Relaxed surfaces of NiPt2 (Pnma)

Miller indices refer to the conventional cell with roughly a = 5.5 Å, b = 3.9 Å, c = 8.1 Å. A slab's termination, or an adsorbate's site, needn't be the most stable one. Unless it was free, the lattice is the bulk crystal's, which may come from another functional.

A (210) slab (20 Ni and 40 Pt atoms, net moment 34.5 μB), relaxed in r2SCAN:
60
Lattice="8.0476 0 0 0 9.426 0 0 0 23.2269" pbc="T T F"
Pt 6.116 0.378 7.121
Pt 5.955 5.091 7.121
Pt 1.882 2.642 7.234
Pt 4.689 2.687 7.201
Ni 7.351 2.728 7.197
Pt 2.142 7.355 7.234
Ni 4.721 7.441 7.197
Pt 7.383 7.4 7.201
Ni 0.719 0.305 7.263
Pt 3.399 0.299 7.258
Pt 0.625 5.012 7.258
Ni 3.305 5.018 7.263
Pt 6.123 3.536 9.34
Pt 5.948 8.249 9.34
Ni 4.684 1.151 9.37
Pt 7.38 1.165 9.396
Ni 0.696 3.484 9.403
Pt 4.692 5.878 9.396
Ni 7.388 5.864 9.37
Ni 3.328 8.197 9.403
Pt 2.073 1.127 9.485
Pt 3.362 3.491 9.456
Pt 1.95 5.84 9.485
Pt 0.662 8.204 9.456
Pt 5.925 1.992 11.539
Pt 7.411 4.334 11.549
Pt 6.147 6.705 11.539
Pt 4.661 9.047 11.549
Ni 3.336 1.95 11.641
Ni 4.712 4.315 11.586
Ni 0.688 6.663 11.641
Ni 7.359 9.028 11.586
Pt 0.637 1.931 11.678
Pt 2.123 4.273 11.688
Pt 3.387 6.644 11.678
Pt 1.901 8.986 11.688
Pt 6.097 0.426 13.742
Pt 5.974 5.139 13.742
Pt 3.356 0.387 13.831
Pt 4.686 2.775 13.77
Ni 7.352 2.781 13.824
Pt 0.668 5.1 13.831
Ni 4.719 7.494 13.824
Pt 7.386 7.488 13.77
Ni 0.66 0.401 13.857
Pt 1.924 2.729 13.887
Ni 3.364 5.114 13.857
Pt 2.1 7.442 13.887
Ni 4.743 1.247 15.964
Pt 7.423 1.253 15.969
Ni 0.697 3.537 16.03
Pt 3.359 3.578 16.026
Pt 6.165 3.624 15.993
Pt 4.649 5.966 15.969
Ni 7.328 5.96 15.964
Ni 3.327 8.25 16.03
Pt 0.665 8.291 16.026
Pt 5.906 8.337 15.993
Pt 2.092 1.174 16.105
Pt 1.932 5.887 16.105

A (013) slab (20 Ni and 40 Pt atoms, net moment 33.8 μB), relaxed in r2SCAN:
60
Lattice="5.4096 0 0 0 14.1007 0 0 0 23.1954" pbc="T T F"
Ni 2.005 2.044 7.232
Pt 4.699 2.039 7.198
Pt 0.605 4.425 7.231
Pt 3.337 4.373 7.155
Ni 4.715 6.707 7.22
Pt 1.946 6.758 7.229
Ni 0.7 9.094 7.232
Pt 3.415 9.09 7.198
Pt 4.778 11.423 7.155
Pt 2.1 11.475 7.231
Pt 0.759 13.808 7.229
Ni 3.4 13.757 7.22
Pt 3.29 1.183 9.322
Ni 4.695 3.549 9.345
Pt 4.824 8.233 9.322
Ni 3.42 10.599 9.345
Ni 0.701 5.924 9.375
Pt 3.417 5.916 9.424
Ni 2.003 12.974 9.375
Pt 4.697 12.966 9.424
Pt 0.582 1.287 9.485
Pt 1.983 3.598 9.46
Pt 2.122 8.338 9.485
Pt 0.722 10.648 9.46
Pt 4.859 5.035 11.479
Pt 3.256 12.085 11.479
Pt 1.983 0.415 11.588
Ni 4.698 0.398 11.59
Ni 0.711 2.771 11.606
Pt 3.427 2.755 11.607
Ni 3.416 7.449 11.59
Pt 0.722 7.465 11.588
Ni 1.994 9.821 11.606
Pt 4.688 9.805 11.607
Pt 2.154 5.185 11.717
Pt 0.551 12.235 11.717
Pt 4.827 1.882 13.711
Pt 4.688 6.622 13.735
Pt 3.287 8.932 13.711
Pt 3.427 13.672 13.735
Pt 0.712 4.304 13.772
Ni 3.406 4.296 13.82
Ni 4.708 11.346 13.82
Pt 1.992 11.354 13.772
Pt 2.119 1.986 13.873
Ni 1.99 6.671 13.851
Pt 0.586 9.036 13.873
Ni 0.715 13.721 13.851
Pt 0.71 1.13 15.997
Ni 3.405 1.125 15.963
Ni 2.01 3.513 15.975
Pt 4.651 3.462 15.966
Pt 0.632 5.847 16.04
Pt 3.31 5.794 15.965
Pt 1.995 8.18 15.997
Ni 4.71 8.176 15.963
Pt 3.464 10.512 15.966
Ni 0.695 10.563 15.975
Pt 4.805 12.845 15.965
Pt 2.073 12.897 16.04

A (012) slab (16 Ni and 32 Pt atoms, net moment 25.8 μB), relaxed in r2SCAN:
48
Lattice="5.4096 0 0 0 11.1512 0 0 0 24.9349" pbc="T T F"
Pt 1.958 0.025 7.325
Ni 4.772 11.089 7.373
Pt 0.647 8.895 7.634
Pt 3.365 8.898 7.586
Ni 2.029 6.666 8.098
Pt 4.702 6.654 8.074
Pt 0.762 4.425 8.538
Ni 3.395 4.383 8.535
Pt 4.806 2.09 8.796
Pt 2.13 2.181 8.937
Ni 0.71 10.97 9.507
Pt 3.443 10.967 9.524
Ni 4.711 8.629 9.916
Pt 1.992 8.681 9.997
Pt 3.294 6.281 10.323
Pt 0.583 6.423 10.458
Ni 1.998 4.039 10.805
Pt 4.693 4.019 10.827
Ni 3.418 1.742 11.255
Pt 0.725 1.77 11.305
Pt 4.84 10.536 11.725
Pt 2.132 10.689 11.885
Ni 0.708 8.305 12.237
Pt 3.428 8.293 12.247
Pt 1.982 5.995 12.688
Ni 4.701 5.983 12.698
Pt 3.277 3.598 13.05
Pt 0.57 3.751 13.21
Pt 4.685 1.367 13.63
Ni 1.992 1.394 13.68
Ni 3.412 10.248 14.13
Pt 0.717 10.268 14.108
Pt 4.826 7.865 14.477
Pt 2.116 8.006 14.612
Pt 3.418 5.607 14.938
Ni 0.698 5.658 15.019
Pt 1.966 3.32 15.41
Ni 4.699 3.317 15.428
Pt 3.28 0.955 15.998
Pt 0.603 1.046 16.139
Ni 2.014 9.904 16.4
Pt 4.647 9.862 16.397
Ni 3.38 7.621 16.837
Pt 0.708 7.633 16.861
Pt 2.045 5.39 17.349
Pt 4.762 5.392 17.301
Pt 3.452 3.111 17.61
Ni 0.638 3.199 17.562

A (010) slab (12 Ni and 24 Pt atoms, net moment 18.6 μB), relaxed in r2SCAN:
36
Lattice="5.4096 0 0 0 8.0476 0 0 0 23.8689" pbc="T T F"
Pt 0.675 2.029 6.835
Pt 3.379 1.995 6.835
Ni 2.042 4.304 7.238
Pt 4.685 4.296 7.169
Pt 1.981 7.776 7.169
Ni 4.747 7.768 7.238
Pt 3.322 5.98 8.776
Pt 0.618 6.092 8.776
Ni 0.69 0.703 9.128
Ni 3.395 3.321 9.128
Pt 3.447 0.68 9.154
Pt 0.742 3.343 9.154
Ni 2.021 4.724 10.911
Pt 4.71 4.724 10.919
Pt 2.005 7.347 10.919
Ni 4.726 7.347 10.911
Pt 4.813 1.914 11.043
Pt 2.108 2.11 11.043
Pt 3.301 5.938 12.826
Pt 0.597 6.134 12.826
Ni 0.684 0.7 12.957
Pt 3.405 0.7 12.95
Pt 0.7 3.323 12.95
Ni 3.388 3.323 12.957
Ni 2.015 4.727 14.741
Pt 4.668 4.704 14.715
Ni 4.719 7.345 14.741
Pt 1.963 7.367 14.715
Pt 4.792 1.956 15.093
Pt 2.087 2.068 15.093
Ni 0.663 0.28 16.631
Ni 3.367 3.744 16.631
Pt 3.429 0.272 16.7
Pt 0.724 3.752 16.7
Pt 4.735 6.019 17.033
Pt 2.03 6.053 17.033
